Relaxed structures from a DFT study of these cases, among others:
- the reaction Hf(acac)2* + F* + Sn(acac)2(g) → Hf(acac)3* + SnF(acac)(g) at the added Hf atom (originally bonded to 6 F) on HfF4(100) with one added HfF4 unit
- the etch reaction HfF4(s) + 3 Hacac(g) → HfF(acac)3(g) + 3 HF(g) of bulk HfF4 (C2/c)
- the reaction Hf* + 4 F* + 3 Hacac(g) → HfF(acac)3(g) + 3 HF(g) at the added Hf atom (originally bonded to 6 F) on HfF4(100) with one added HfF4 unit
- the reaction Hf* + 4 F* → HfF4(g) at the added Hf atom (originally bonded to 6 F) on HfF4(100) with one added HfF4 unit
- the reaction Hf(acac)3* + F* → HfF(acac)3(g) at the added Hf atom (originally bonded to 6 F) on HfF4(100) with one added HfF4 unit
- the reaction Hf(acac)2* + F* + Hacac(g) → Hf(acac)3* + HF(g) at the added Hf atom (originally bonded to 6 F) on HfF4(100) with one added HfF4 unit
- the reaction Hf* + 4 F* + 3 Sn(acac)2(g) → HfF(acac)3(g) + 3 SnF(acac)(g) at the added Hf atom (originally bonded to 6 F) on HfF4(100) with one added HfF4 unit
- the added Hf atom (originally bonded to 6 F) carrying 2 acac (the surface has 2 F fewer) on HfF4(100) with one added HfF4 unit

They can include metastable forms and reference structures, such as a clean host or a free molecule. Learned potentials proposed many of the starting structures, and made any amorphous part.

A slab (C15F129H21Hf33O6), relaxed in r2SCAN+rVV10 with the first 54 atoms held:
204
Lattice="12.5099 0 0 -3.1301 12.1119 0 0 0 35" pbc="T T F"
F 6.862 3.337 6
F -0.847 4.198 6.009
F -0.958 9.393 6
F 3.844 10.254 6.009
F 12.185 1.041 6.611
F 3.534 3.062 6.595
F 4.365 7.097 6.611
F 8.224 9.118 6.595
F 9.27 5.714 6.898
F 1.45 11.769 6.898
F 7.005 0.626 7.086
F -0.815 6.682 7.086
F 9.272 3.13 7.294
F 1.452 9.186 7.294
Hf 7.364 2.529 7.61
Hf 10.753 4.718 7.566
Hf -0.456 8.585 7.61
Hf 2.933 10.774 7.566
F 1.586 2.205 8.095
F 6.276 8.261 8.095
F 4.196 5.037 8.199
F 8.885 11.093 8.199
F 5.468 2.561 8.308
F 10.158 8.617 8.308
F 11.482 2.902 8.389
F 3.661 8.958 8.389
Hf -0.117 1.059 8.47
Hf 3.429 3.119 8.461
Hf 4.573 7.115 8.47
Hf 8.118 9.175 8.461
F 7.421 4.031 8.985
F -0.319 5.206 9.028
F -0.399 10.087 8.985
F 4.371 11.262 9.028
F 1.973 4.347 9.243
F 6.662 10.404 9.243
F 10.512 0.708 9.254
F 3.602 1.217 9.28
F 8.157 1.512 9.276
F 6.129 6.044 9.302
F 2.691 6.764 9.254
F 8.292 7.274 9.28
F 0.337 7.568 9.277
F -1.691 12.1 9.302
F 9.638 5.04 9.384
F 1.818 11.096 9.384
F 0.243 1.979 10.409
F 4.248 3.604 10.396
Hf 7.881 5.522 10.368
Hf 1.084 5.927 10.354
F 4.932 8.034 10.409
F 8.938 9.661 10.396
Hf 0.06 11.578 10.368
Hf 5.774 11.983 10.354
F 7.166 0.314 11.425
F 6.285 4.597 11.413
F 2.774 5.401 11.429
F -0.667 6.371 11.414
F 0.844 9.959 11.439
F 5.292 10.255 11.445
F -1.528 10.65 11.42
F 7.456 11.45 11.421
F 4.674 0.393 11.496
F 2.29 0.922 11.511
F 9.44 1.518 11.519
F 8.662 3.917 11.469
F 0.603 4.208 11.456
F 9.353 6.445 11.51
F 6.976 6.973 11.523
F 1.617 7.569 11.508
F -0.007 0.387 12.313
Hf 0.914 2.274 12.331
Hf 4.387 4.424 12.316
Hf 5.606 8.325 12.337
Hf 9.076 10.484 12.309
F 2.786 3.079 12.351
F 4.691 6.442 12.355
F 7.475 9.134 12.36
F 5.173 2.573 12.746
F 11.427 2.572 12.735
F 3.605 8.62 12.714
F 9.859 8.628 12.751
F 2.534 10.805 13.037
Hf 5.966 0.71 13.119
F 7.552 2.066 13.118
Hf 9.426 2.868 13.128
F 10.338 4.75 13.09
Hf 10.648 6.765 13.117
F -0.268 8.125 13.112
Hf 1.607 8.93 13.099
F 0.924 3.611 13.945
F 5.697 4.766 13.932
F -0.203 5.787 13.925
F 5.585 9.687 13.916
F -2.138 10.833 13.933
F 4.045 0.522 13.959
F 9.736 0.973 14.018
F 1.592 1.195 13.988
F 8.082 4.19 14.021
F 3.181 4.861 14.002
F 8.713 6.579 14.005
F 1.926 7.041 14.006
F 6.299 7.275 14.047
F 0.259 10.272 13.957
F 7.872 10.956 13.968
F 4.46 11.845 13.98
F 2.31 9.291 15.016
F 6.081 1.441 15.085
F 10.142 3.183 15.06
Hf 1.438 5.294 15.074
Hf 7.153 5.687 15.112
F -1.731 7.461 15.06
Hf 6.141 11.319 15.081
Hf -0.646 11.75 15.067
F 6.986 9.687 16.016
F 2.898 1.344 16.148
F -0.214 4.423 16.125
F -1.083 9.926 16.134
F 8.374 0.778 16.188
F 2.167 3.68 16.188
F 6.736 3.862 16.198
F 8.919 5.189 16.205
F 5.405 5.976 16.199
F 0.505 6.837 16.17
F 4.54 10.479 16.162
F 1.072 11.285 16.194
F -2.313 12.096 16.237
F 2.807 6.042 16.377
F 7.537 7.185 16.445
F 7.54 12.068 16.424
Hf 2.642 10.133 16.946
Hf 6.925 1.969 17
Hf 10.459 4.081 16.973
Hf -0.943 8.053 16.978
F 3.563 8.321 17.007
F 11.352 2.219 17.125
F 9.574 8.377 17.132
F 4.908 2.328 17.265
F 8.766 2.919 17.331
F 0.931 8.994 17.284
F 6.231 0.029 17.35
F 10.92 6.095 17.391
Hf 2.946 2.667 17.786
Hf 12.082 0.419 17.885
F 3.939 4.445 17.932
Hf 4.27 6.521 17.887
Hf 7.601 8.821 17.851
F 8.847 10.508 17.933
F 1.07 1.844 18.03
F 5.748 7.933 18.001
F 3.244 0.638 18.472
F 6.516 10.203 18.654
O 1.54 4.103 18.776
F 2.76 10.045 18.836
F 6.917 2.062 18.897
F 10.584 4.022 18.874
F -0.926 8.213 18.875
F 2.826 6.927 19.084
F -2.092 11.821 19.227
F 5.361 5.881 19.34
F 10.927 0.715 19.352
F 8.176 7.939 19.431
H -0.398 5.448 19.654
O 3.402 2.514 19.871
C 1.593 4.697 19.881
H 0.837 6.645 20.09
C 0.488 5.622 20.257
Hf 2.588 0.477 20.418
H 3.945 11.882 20.471
O 1.473 12.088 20.642
C 3.594 3.544 20.713
H 5.674 3.61 20.78
C 2.696 4.556 20.784
O 0.876 1.586 20.911
H 11.417 3.253 20.855
H 4.072 10.28 21.246
O -0.733 10.724 21.167
C 2.097 11.116 21.178
H 0.251 5.522 21.318
H -1.104 8.114 21.261
C 3.577 11.248 21.275
C 4.852 3.474 21.49
H 2.835 5.326 21.529
H 10.801 1.819 21.606
C 0.066 9.819 21.641
C 1.438 9.98 21.686
C 11.48 2.661 21.769
C 0.343 2.118 21.944
H 4.976 2.488 21.94
C -0.611 8.583 22.117
H 2.041 9.172 22.073
H 4.904 4.262 22.238
H 3.817 11.732 22.228
O 2.956 1.072 22.419
H 11.151 3.24 22.629
H 0.087 7.884 22.571
H -1.395 8.848 22.829
C 1.009 2.174 23.173
C 2.296 1.672 23.339
H 0.519 2.649 24.01
H 3.912 2.422 24.482
C 3.014 1.82 24.642
H 3.35 0.838 24.982
H 2.398 2.286 25.407

A slab (C15F129H21Hf33O6), relaxed in r2SCAN+rVV10 with the first 54 atoms held:
204
Lattice="12.5099 0 0 -3.1301 12.1119 0 0 0 35" pbc="T T F"
F 6.862 3.337 6
F -0.847 4.198 6.009
F -0.958 9.393 6
F 3.844 10.254 6.009
F 12.185 1.041 6.611
F 3.534 3.062 6.595
F 4.365 7.097 6.611
F 8.224 9.118 6.595
F 9.27 5.714 6.898
F 1.45 11.769 6.898
F 7.005 0.626 7.086
F -0.815 6.682 7.086
F 9.272 3.13 7.294
F 1.452 9.186 7.294
Hf 7.364 2.529 7.61
Hf 10.753 4.718 7.566
Hf -0.456 8.585 7.61
Hf 2.933 10.774 7.566
F 1.586 2.205 8.095
F 6.276 8.261 8.095
F 4.196 5.037 8.199
F 8.885 11.093 8.199
F 5.468 2.561 8.308
F 10.158 8.617 8.308
F 11.482 2.902 8.389
F 3.661 8.958 8.389
Hf -0.117 1.059 8.47
Hf 3.429 3.119 8.461
Hf 4.573 7.115 8.47
Hf 8.118 9.175 8.461
F 7.421 4.031 8.985
F -0.319 5.206 9.028
F -0.399 10.087 8.985
F 4.371 11.262 9.028
F 1.973 4.347 9.243
F 6.662 10.404 9.243
F 10.512 0.708 9.254
F 3.602 1.217 9.28
F 8.157 1.512 9.276
F 6.129 6.044 9.302
F 2.691 6.764 9.254
F 8.292 7.274 9.28
F 0.337 7.568 9.277
F -1.691 12.1 9.302
F 9.638 5.04 9.384
F 1.818 11.096 9.384
F 0.243 1.979 10.409
F 4.248 3.604 10.396
Hf 7.881 5.522 10.368
Hf 1.084 5.927 10.354
F 4.932 8.034 10.409
F 8.938 9.661 10.396
Hf 0.06 11.578 10.368
Hf 5.774 11.983 10.354
F 7.169 0.305 11.439
F 6.282 4.599 11.4
F 2.773 5.401 11.428
F -0.655 6.362 11.425
F 0.844 9.955 11.444
F 5.298 10.257 11.439
F -1.528 10.658 11.417
F 7.467 11.457 11.411
F 4.671 0.384 11.503
F 2.293 0.928 11.516
F 9.44 1.514 11.523
F 8.655 3.907 11.455
F 0.608 4.201 11.466
F 9.354 6.446 11.506
F 6.978 6.98 11.514
F 1.624 7.567 11.508
F 0.006 0.388 12.333
Hf 0.915 2.27 12.339
Hf 4.39 4.429 12.312
F 4.691 6.449 12.349
Hf 5.609 8.333 12.332
Hf 9.074 10.483 12.309
F 2.782 3.087 12.369
F 7.48 9.139 12.362
F 5.165 2.568 12.729
F 11.429 2.564 12.747
F 3.607 8.618 12.713
F 9.875 8.627 12.728
F 10.341 4.749 13.048
Hf 5.958 0.713 13.126
F 7.545 2.07 13.117
Hf 9.419 2.876 13.123
Hf 10.647 6.762 13.121
F -0.253 8.095 13.122
Hf 1.615 8.919 13.103
F 2.529 10.801 13.052
F 5.711 4.771 13.891
F 5.577 9.714 13.907
F -2.139 10.815 13.928
F 4.04 0.51 13.978
F 9.714 0.988 14.036
F 1.615 1.2 14.024
F 0.922 3.604 13.971
F 8.087 4.211 13.999
F 3.188 4.879 14.009
F -0.236 5.754 13.987
F 8.719 6.593 13.998
F 1.916 7.008 14.015
F 6.324 7.307 14.016
F 0.256 10.247 13.951
F 7.861 10.979 13.955
F 4.424 11.861 14.032
F 10.151 3.225 15.043
F 2.34 9.24 15.018
F 6.044 1.507 15.07
Hf 1.446 5.274 15.087
Hf 7.14 5.712 15.103
F -1.739 7.487 15.055
Hf 6.135 11.328 15.098
Hf -0.648 11.713 15.068
F 5.314 6.076 16.028
F 7.016 9.675 15.988
F 2.315 3.66 16.144
F 6.703 3.916 16.144
F -1.079 9.915 16.135
F 8.356 0.806 16.208
F -0.16 4.369 16.226
F 8.9 5.224 16.179
F 0.502 6.813 16.175
F 4.561 10.458 16.192
F 1.076 11.203 16.166
F -2.332 12.045 16.217
F 2.955 1.189 16.304
F 7.544 12.037 16.42
F 2.78 6.014 16.482
F 7.498 7.196 16.469
Hf 6.876 2.01 16.979
Hf 10.411 4.104 16.97
Hf -0.945 8.048 16.976
Hf 2.659 10.109 16.954
F 3.576 8.279 17.11
F 9.566 8.428 17.143
F 11.128 2.194 17.155
F 4.866 2.563 17.248
F 6.166 0.061 17.252
F 8.675 2.995 17.328
F 10.895 6.104 17.336
F 0.943 8.956 17.286
F 0.933 2.099 17.567
Hf 2.895 2.606 17.815
Hf 12.091 0.488 17.859
Hf 4.349 6.421 17.87
Hf 7.591 8.861 17.86
F 8.864 10.576 18.064
F 5.792 7.854 18.164
F 3.47 4.459 18.317
H 0.945 4.815 18.392
F 5.793 5.348 18.548
F 6.441 10.258 18.518
F 2.742 10.103 18.833
F 3.511 0.994 18.855
F 6.855 1.996 18.871
F 10.533 4.084 18.864
F -0.909 8.124 18.869
F 1.155 0.178 19.117
F 11.02 0.774 19.396
C 0.905 4.893 19.482
F 3.431 6.881 19.484
F 8.213 8.097 19.486
H -0.011 5.413 19.747
O 1.925 2.729 19.757
H 1.768 5.489 19.789
C 0.962 3.548 20.121
Hf 2.616 0.613 20.776
O 1.32 11.693 20.813
H 6.502 3.055 20.862
H 10.282 8.438 20.94
O -1.133 10.766 21
H 3.719 11.092 20.96
C 0.002 3.22 21.053
O 3.967 2.2 21.166
H -0.788 3.939 21.202
C 1.684 10.576 21.311
H 5.402 4.32 21.351
H 3.461 9.373 21.354
C -0.593 9.691 21.452
C 3.145 10.394 21.564
O 0.766 1.078 21.659
C -0.12 1.978 21.702
C 5.902 3.415 21.703
C 0.777 9.567 21.655
H 10.536 1.021 21.81
C -1.54 8.586 21.772
C 4.89 2.374 22.031
H -1.021 7.657 21.999
H 1.167 8.627 22.021
C 11.146 1.657 22.458
H 6.552 3.645 22.544
H -2.139 8.886 22.637
H 3.336 10.603 22.622
H 10.572 2.547 22.706
O 2.951 0.437 22.862
C 4.947 1.645 23.224
H 11.391 1.086 23.353
C 3.948 0.748 23.598
H 5.745 1.855 23.921
H 0.876 11.119 24.799
C 3.977 0.09 24.942
H 3.049 0.313 25.473
H 4.827 0.404 25.543

A slab (C15F129H21Hf33O6), relaxed in r2SCAN+rVV10 with the first 54 atoms held:
204
Lattice="12.5099 0 0 -3.1301 12.1119 0 0 0 35" pbc="T T F"
F 6.862 3.337 6
F -0.847 4.198 6.009
F -0.958 9.393 6
F 3.844 10.254 6.009
F 12.185 1.041 6.611
F 3.534 3.062 6.595
F 4.365 7.097 6.611
F 8.224 9.118 6.595
F 9.27 5.714 6.898
F 1.45 11.769 6.898
F 7.005 0.626 7.086
F -0.815 6.682 7.086
F 9.272 3.13 7.294
F 1.452 9.186 7.294
Hf 7.364 2.529 7.61
Hf 10.753 4.718 7.566
Hf -0.456 8.585 7.61
Hf 2.933 10.774 7.566
F 1.586 2.205 8.095
F 6.276 8.261 8.095
F 4.196 5.037 8.199
F 8.885 11.093 8.199
F 5.468 2.561 8.308
F 10.158 8.617 8.308
F 11.482 2.902 8.389
F 3.661 8.958 8.389
Hf -0.117 1.059 8.47
Hf 3.429 3.119 8.461
Hf 4.573 7.115 8.47
Hf 8.118 9.175 8.461
F 7.421 4.031 8.985
F -0.319 5.206 9.028
F -0.399 10.087 8.985
F 4.371 11.262 9.028
F 1.973 4.347 9.243
F 6.662 10.404 9.243
F 10.512 0.708 9.254
F 3.602 1.217 9.28
F 8.157 1.512 9.276
F 6.129 6.044 9.302
F 2.691 6.764 9.254
F 8.292 7.274 9.28
F 0.337 7.568 9.277
F -1.691 12.1 9.302
F 9.638 5.04 9.384
F 1.818 11.096 9.384
F 0.243 1.979 10.409
F 4.248 3.604 10.396
Hf 7.881 5.522 10.368
Hf 1.084 5.927 10.354
F 4.932 8.034 10.409
F 8.938 9.661 10.396
Hf 0.06 11.578 10.368
Hf 5.774 11.983 10.354
F 7.158 0.312 11.418
F 6.282 4.6 11.418
F 2.773 5.403 11.428
F -0.662 6.362 11.42
F 5.295 10.258 11.444
F -1.53 10.648 11.411
F 7.462 11.456 11.421
F 4.674 0.389 11.503
F 2.287 0.914 11.518
F 9.432 1.514 11.523
F 8.651 3.912 11.462
F 0.605 4.205 11.458
F 9.35 6.451 11.505
F 6.975 6.975 11.519
F 1.622 7.583 11.491
F 0.852 9.976 11.461
F -0.003 0.389 12.336
Hf 0.912 2.273 12.335
F 2.78 3.076 12.338
Hf 4.384 4.425 12.317
Hf 5.608 8.325 12.334
Hf 9.078 10.483 12.306
F 4.687 6.445 12.357
F 7.476 9.137 12.352
F 11.423 2.576 12.727
F 3.609 8.626 12.714
F 9.856 8.629 12.736
F 5.166 2.571 12.757
Hf 5.969 0.708 13.116
F 7.548 2.073 13.114
Hf 9.422 2.878 13.128
F 10.328 4.752 13.057
Hf 10.642 6.77 13.117
F -0.264 8.116 13.093
Hf 1.615 8.917 13.111
F 2.533 10.804 13.09
F 0.909 3.609 13.949
F 5.682 4.774 13.939
F 5.597 9.686 13.914
F -2.12 10.821 13.92
F 4.49 11.859 13.947
F 4.038 0.521 13.967
F 9.756 0.99 14.024
F 1.615 1.207 14.008
F 8.071 4.193 14.028
F 3.17 4.837 13.992
F -0.25 5.775 13.968
F 8.727 6.568 14.017
F 1.905 7.002 13.953
F 6.311 7.28 14.032
F 0.27 10.242 13.985
F 7.881 10.946 13.976
F -1.733 7.531 15.04
F 2.321 9.213 15.045
F 6.086 1.425 15.083
F 10.146 3.226 15.053
Hf 1.43 5.294 15.069
Hf 7.134 5.697 15.122
Hf 6.145 11.325 15.071
Hf -0.635 11.734 15.062
F 6.95 9.699 16.058
F 4.524 10.492 16.124
F 8.387 0.798 16.172
F 2.166 3.687 16.195
F 6.69 3.847 16.193
F -0.196 4.413 16.181
F 8.856 5.175 16.242
F 5.43 6.043 16.218
F 0.501 6.844 16.155
F -1.064 9.979 16.177
F 1.128 11.269 16.172
F -2.384 12.093 16.165
F 2.883 1.201 16.282
F 2.833 6.087 16.284
F 7.577 7.233 16.404
F 7.53 12.062 16.422
Hf 6.931 1.969 16.987
Hf 10.445 4.108 16.979
Hf -0.94 8.068 16.969
Hf 2.657 10.13 16.978
F 11.248 2.206 17.125
F 3.65 8.357 17.135
F 9.58 8.469 17.118
F 4.915 2.205 17.295
F 10.866 6.125 17.314
F 0.942 8.988 17.298
F 6.287 0.024 17.366
F 8.755 2.934 17.358
F 4.096 4.429 17.685
Hf 12.134 0.466 17.818
Hf 2.991 2.697 17.781
F 1.02 2.021 17.862
Hf 4.196 6.48 17.932
Hf 7.594 8.803 17.861
F 8.761 10.559 18.014
F 5.846 7.735 18.131
F 6.434 10.103 18.714
F 6.914 2.114 18.891
F 10.655 4.052 18.866
F 2.543 6.718 18.862
F -0.942 8.144 18.856
F 2.714 10.116 18.87
F 3.214 1.052 18.971
F -1.99 11.928 19.028
O 11.044 0.75 19.446
F 2.455 3.582 19.385
F 8.284 7.982 19.435
F 4.994 5.87 19.569
H 8.359 1.132 20.052
H 1.269 8.697 20.122
H 5.902 11.659 20.382
C 10.421 1.138 20.505
C 9.057 0.59 20.699
O 0.691 1.973 20.685
Hf 2.173 0.552 20.793
O 0.051 10.922 20.961
H 5.009 4.207 21.137
C 0.896 8.728 21.147
O 3.846 1.753 21.218
H 6.132 2.873 21.237
H 0.428 4.547 21.215
C -0.237 9.683 21.229
H 7.845 9.924 21.206
C -0.242 2.572 21.317
C 10.96 2.083 21.37
H 0.606 7.725 21.448
O -2.527 11.411 21.475
C -1.519 9.28 21.57
H 8.722 0.701 21.729
H -1.695 8.226 21.722
C -2.611 10.154 21.66
C 5.382 3.423 21.808
H 1.722 9.091 21.763
C 0.136 3.84 22
C 8.538 9.644 22.004
H 10.285 2.526 22.089
H 8.512 8.565 22.122
C 4.253 2.519 22.152
H 1.023 3.687 22.619
H -0.678 4.263 22.583
H 5.823 3.893 22.685
O 2.043 0.885 22.885
H 8.197 10.137 22.918
C 3.662 2.517 23.422
C 2.603 1.67 23.728
H 4.06 3.164 24.189
C 2.03 1.627 25.11
H 0.972 1.895 25.066
H 2.078 0.602 25.483
H 2.548 2.292 25.797

A molecule (C15FH21HfO6), relaxed in r2SCAN+rVV10:
44
C15FH21HfO6
Hf 0.622 -1.025 -0.211
F 1.608 -2.644 -0.543
O -0.709 -0.427 1.394
C -1.936 -0.644 1.638
C -2.547 0.207 2.712
C -2.705 -1.613 0.986
C -2.167 -2.476 0.03
C -3.015 -3.54 -0.595
O -0.955 -2.443 -0.357
H -1.972 0.087 3.632
H -3.59 -0.036 2.898
H -2.462 1.256 2.422
H -3.741 -1.73 1.267
H -3.052 -3.372 -1.674
H -4.026 -3.557 -0.196
H -2.54 -4.51 -0.444
O 1.228 1.042 0.071
C 1.673 1.693 1.065
C 1.681 3.186 0.916
C 2.148 1.102 2.239
C 2.221 -0.282 2.403
C 2.794 -0.87 3.656
O 1.84 -1.124 1.528
H 2.126 3.691 1.769
H 0.653 3.532 0.784
H 2.222 3.452 0.006
H 2.516 1.738 3.03
H 3.154 -0.111 4.347
H 3.607 -1.548 3.394
H 2.025 -1.473 4.144
O -0.917 0.011 -1.339
C -0.885 0.817 -2.319
C -2.166 1.543 -2.607
C 0.241 1.035 -3.118
C 1.435 0.335 -2.936
C 2.595 0.558 -3.857
O 1.62 -0.529 -2.02
H -2.964 0.814 -2.759
H -2.094 2.194 -3.476
H -2.441 2.134 -1.731
H 0.17 1.736 -3.937
H 2.886 -0.395 -4.301
H 3.448 0.906 -3.271
H 2.373 1.278 -4.641
